Relaxed structures: La2WN4

Films of La2WN4 with (010) faces were cut to different thicknesses. Each has the bulk's composition, and bare surfaces. Indices refer to the conventional cell of the ordered crystal (Fddd). The in-plane lattice was held at the bulk's, and all atoms relaxed.

The (010) surface of La2WN4 (Fddd), 5.3 Å film, relaxed in HSE06:
14
Lattice="7.3998 -0.0179 0 -3.065 6.0151 0 0 0 18.0529" pbc="T T F"
N 5.193 0.562 6.715
N -0.858 5.436 6.715
La 0 0 7.186
W 3.7 -0.009 7.638
La -1.532 3.008 8.122
N 3.5 1.423 8.869
N 0.835 4.575 8.869
N -0.2 1.432 9.184
N 4.535 4.566 9.184
La 2.167 2.999 9.931
W 0 0 10.415
La 3.7 -0.009 10.867
N 1.493 0.571 11.338
N 2.841 5.427 11.338

The (010) surface of La2WN4 (Fddd), 5.3 Å film, relaxed in PBEsol:
14
Lattice="7.3625 -0.0001 0 -3.0352 5.9566 0 0 0 18.0529" pbc="T T F"
N 5.181 0.608 6.721
N -0.854 5.349 6.721
La 0 0 7.192
W 3.681 0 7.638
La -1.518 2.978 8.076
N 3.465 1.427 8.865
N 0.862 4.53 8.865
N -0.216 1.427 9.188
N 4.544 4.53 9.188
La 2.164 2.978 9.977
W 0 0 10.415
La 3.681 0 10.861
N 1.5 0.608 11.332
N 2.828 5.349 11.332

The (010) surface of La2WN4 (Fddd), 5.3 Å film, relaxed in r2SCAN:
14
Lattice="7.4241 -0.0096 0 -3.0683 6.0216 0 0 0 18.0529" pbc="T T F"
N 5.213 0.565 6.711
N -0.857 5.447 6.711
La 0 0 7.163
W 3.712 -0.005 7.64
La -1.534 3.011 8.113
N 3.51 1.434 8.865
N 0.846 4.578 8.865
N -0.202 1.439 9.188
N 4.558 4.573 9.188
La 2.178 3.006 9.94
W 0 0 10.413
La 3.712 -0.005 10.89
N 1.501 0.569 11.342
N 2.855 5.443 11.342

The (010) surface of La2WN4 (Fddd), 8.0 Å film, relaxed in HSE06:
21
Lattice="7.3998 -0.0179 0 -3.065 6.0151 0 0 0 20.7045" pbc="T T F"
N 5.235 0.608 6.713
N -0.9 5.389 6.713
La 0 0 7.07
W 3.7 -0.009 7.606
La -1.532 3.008 8.218
N 3.622 1.427 8.788
N 0.712 4.57 8.788
N 0.243 1.406 9.136
N 4.092 4.592 9.136
La 2.167 2.999 9.767
W 0 0 10.352
La 3.7 -0.009 10.937
N 6.12 0.611 11.568
N -1.785 5.386 11.568
N 3.284 2.092 11.916
N 1.051 3.905 11.916
La -1.532 3.008 12.487
W 2.167 2.999 13.099
La 0 0 13.634
N 0.766 2.119 13.991
N 3.569 3.878 13.991

The (010) surface of La2WN4 (Fddd), 8.0 Å film, relaxed in PBEsol:
21
Lattice="7.3625 -0.0001 0 -3.0352 5.9566 0 0 0 20.7045" pbc="T T F"
N 5.217 0.63 6.716
N -0.89 5.327 6.716
La 0 0 7.072
W 3.681 0 7.609
La -1.518 2.978 8.224
N 3.626 1.44 8.798
N 0.702 4.517 8.798
N 0.251 1.407 9.129
N 4.077 4.549 9.129
La 2.164 2.978 9.777
W 0 0 10.352
La 3.681 0 10.927
N 6.077 0.624 11.576
N -1.749 5.332 11.576
N 3.296 2.087 11.906
N 1.032 3.87 11.906
La -1.518 2.978 12.481
W 2.164 2.978 13.096
La 0 0 13.633
N 0.751 2.106 13.989
N 3.576 3.851 13.989

The (010) surface of La2WN4 (Fddd), 8.0 Å film, relaxed in r2SCAN:
21
Lattice="7.4241 -0.0096 0 -3.0683 6.0216 0 0 0 20.7045" pbc="T T F"
N 5.251 0.576 6.69
N -0.895 5.436 6.69
La 0 0 7.039
W 3.712 -0.005 7.6
La -1.534 3.011 8.238
N 3.663 1.446 8.784
N 0.693 4.566 8.784
N 0.249 1.413 9.135
N 4.107 4.599 9.135
La 2.178 3.006 9.755
W 0 0 10.352
La 3.712 -0.005 10.949
N 6.135 0.619 11.569
N -1.779 5.393 11.569
N 3.323 2.113 11.921
N 1.033 3.899 11.921
La -1.534 3.011 12.467
W 2.178 3.006 13.104
La 0 0 13.665
N 0.803 2.103 14.014
N 3.552 3.909 14.014

The (010) surface of La2WN4 (Fddd), 10.6 Å film, relaxed in HSE06:
28
Lattice="7.3998 -0.0179 0 -3.065 6.0151 0 0 0 23.356" pbc="T T F"
N 5.21 0.702 6.757
N -0.876 5.296 6.757
La 0 0 6.989
W 3.7 -0.009 7.63
La -1.532 3.008 8.156
N 3.512 1.354 8.868
N 0.823 4.643 8.868
N 0.174 1.44 9.01
N 4.161 4.558 9.01
La 2.167 2.999 9.796
W 0 0 10.22
La 3.7 -0.009 10.907
N 6.032 0.36 11.398
N -1.697 5.637 11.398
N 3.535 2.621 11.958
N 0.8 3.376 11.958
La -1.532 3.008 12.449
W 2.167 2.999 13.136
La 0 0 13.56
N 1.993 1.559 14.346
N 2.341 4.438 14.346
N 6.056 1.626 14.488
N -1.721 4.371 14.488
La 3.7 -0.009 15.2
W -1.532 3.008 15.726
La 2.167 2.999 16.367
N 4.357 2.279 16.599
N -0.022 3.718 16.599

The (010) surface of La2WN4 (Fddd), 10.6 Å film, relaxed in PBEsol:
28
Lattice="7.3625 -0.0001 0 -3.0352 5.9566 0 0 0 23.356" pbc="T T F"
N 5.197 0.73 6.783
N -0.87 5.227 6.783
La 0 0 6.988
W 3.681 0 7.653
La -1.518 2.978 8.165
N 3.521 1.365 8.897
N 0.806 4.592 8.897
N 0.199 1.437 9.006
N 4.128 4.52 9.006
La 2.164 2.978 9.811
W 0 0 10.219
La 3.681 0 10.94
N 5.998 0.403 11.41
N -1.671 5.553 11.41
N 3.528 2.575 11.946
N 0.799 3.382 11.946
La -1.518 2.978 12.416
W 2.164 2.978 13.137
La 0 0 13.545
N 1.964 1.541 14.35
N 2.363 4.415 14.35
N 6.005 1.614 14.459
N -1.677 4.343 14.459
La 3.681 0 15.191
W -1.518 2.978 15.703
La 2.164 2.978 16.368
N 4.329 2.248 16.573
N -0.002 3.708 16.573

The (010) surface of La2WN4 (Fddd), 10.6 Å film, relaxed in r2SCAN:
28
Lattice="7.4241 -0.0096 0 -3.0683 6.0216 0 0 0 23.356" pbc="T T F"
N 5.23 0.694 6.751
N -0.874 5.318 6.751
La 0 0 6.949
W 3.712 -0.005 7.633
La -1.534 3.011 8.161
N 3.542 1.368 8.872
N 0.813 4.644 8.872
N 0.186 1.446 8.998
N 4.17 4.566 8.998
La 2.178 3.006 9.792
W 0 0 10.205
La 3.712 -0.005 10.933
N 6.052 0.378 11.388
N -1.696 5.634 11.388
N 3.55 2.618 11.968
N 0.806 3.394 11.968
La -1.534 3.011 12.423
W 2.178 3.006 13.151
La 0 0 13.564
N 1.992 1.56 14.358
N 2.364 4.452 14.358
N 6.06 1.629 14.484
N -1.704 4.383 14.484
La 3.712 -0.005 15.195
W -1.534 3.011 15.723
La 2.178 3.006 16.407
N 4.372 2.302 16.606
N -0.017 3.71 16.606

The (010) surface of La2WN4 (Fddd), 13.3 Å film, relaxed in HSE06:
35
Lattice="7.3998 -0.0179 0 -3.065 6.0151 0 0 0 26.0076" pbc="T T F"
N 5.22 0.679 6.733
N -0.885 5.318 6.733
La 0 0 7.016
W 3.7 -0.009 7.608
La -1.532 3.008 8.164
N 3.551 1.365 8.837
N 0.784 4.632 8.837
N 0.181 1.427 9.047
N 4.154 4.57 9.047
La 2.167 2.999 9.716
W 0 0 10.269
La 3.7 -0.009 10.919
N 6.063 0.424 11.471
N -1.729 5.573 11.471
N 3.537 2.508 11.843
N 0.798 3.489 11.843
La -1.532 3.008 12.4
W 2.167 2.999 13.004
La 0 0 13.608
N 1.76 1.602 14.165
N 2.575 4.395 14.165
N 5.439 1.649 14.537
N -1.104 4.348 14.537
La 3.7 -0.009 15.088
W -1.532 3.008 15.739
La 2.167 2.999 16.291
N -0.272 2.315 16.96
N 4.606 3.682 16.96
N 2.676 0.919 17.17
N 1.659 5.078 17.17
La 0 0 17.844
W 3.7 -0.009 18.4
La -1.532 3.008 18.992
N 5.15 0.817 19.274
N -0.815 5.181 19.274

The (010) surface of La2WN4 (Fddd), 13.3 Å film, relaxed in PBEsol:
35
Lattice="7.3625 -0.0001 0 -3.0352 5.9566 0 0 0 26.0076" pbc="T T F"
N 5.205 0.701 6.76
N -0.877 5.256 6.76
La 0 0 7.029
W 3.681 0 7.635
La -1.518 2.978 8.183
N 3.568 1.378 8.872
N 0.759 4.579 8.872
N 0.2 1.425 9.055
N 4.128 4.531 9.055
La 2.164 2.978 9.732
W 0 0 10.284
La 3.681 0 10.949
N 6.026 0.457 11.495
N -1.698 5.5 11.495
N 3.534 2.482 11.837
N 0.794 3.474 11.837
La -1.518 2.978 12.386
W 2.164 2.978 13.004
La 0 0 13.622
N 1.76 1.578 14.171
N 2.568 4.378 14.171
N 5.429 1.628 14.513
N -1.101 4.328 14.513
La 3.681 0 15.058
W -1.518 2.978 15.724
La 2.164 2.978 16.276
N -0.247 2.302 16.952
N 4.575 3.654 16.952
N 2.633 0.901 17.135
N 1.694 5.055 17.135
La 0 0 17.824
W 3.681 0 18.372
La -1.518 2.978 18.978
N 5.144 0.821 19.248
N -0.816 5.136 19.248

The (010) surface of La2WN4 (Fddd), 13.3 Å film, relaxed in r2SCAN:
35
Lattice="7.4241 -0.0096 0 -3.0683 6.0216 0 0 0 26.0076" pbc="T T F"
N 5.239 0.663 6.714
N -0.883 5.349 6.714
La 0 0 6.978
W 3.712 -0.005 7.601
La -1.534 3.011 8.173
N 3.587 1.381 8.832
N 0.769 4.631 8.832
N 0.188 1.434 9.038
N 4.168 4.578 9.038
La 2.178 3.006 9.702
W 0 0 10.26
La 3.712 -0.005 10.932
N 6.082 0.436 11.466
N -1.726 5.576 11.466
N 3.554 2.513 11.843
N 0.802 3.499 11.843
La -1.534 3.011 12.388
W 2.178 3.006 13.004
La 0 0 13.62
N 1.768 1.603 14.165
N 2.588 4.409 14.165
N 5.461 1.653 14.542
N -1.105 4.359 14.542
La 3.712 -0.005 15.076
W -1.534 3.011 15.748
La 2.178 3.006 16.306
N -0.264 2.32 16.969
N 4.619 3.692 16.969
N 2.664 0.911 17.176
N 1.692 5.101 17.176
La 0 0 17.835
W 3.712 -0.005 18.407
La -1.534 3.011 19.03
N 5.149 0.838 19.293
N -0.794 5.174 19.293
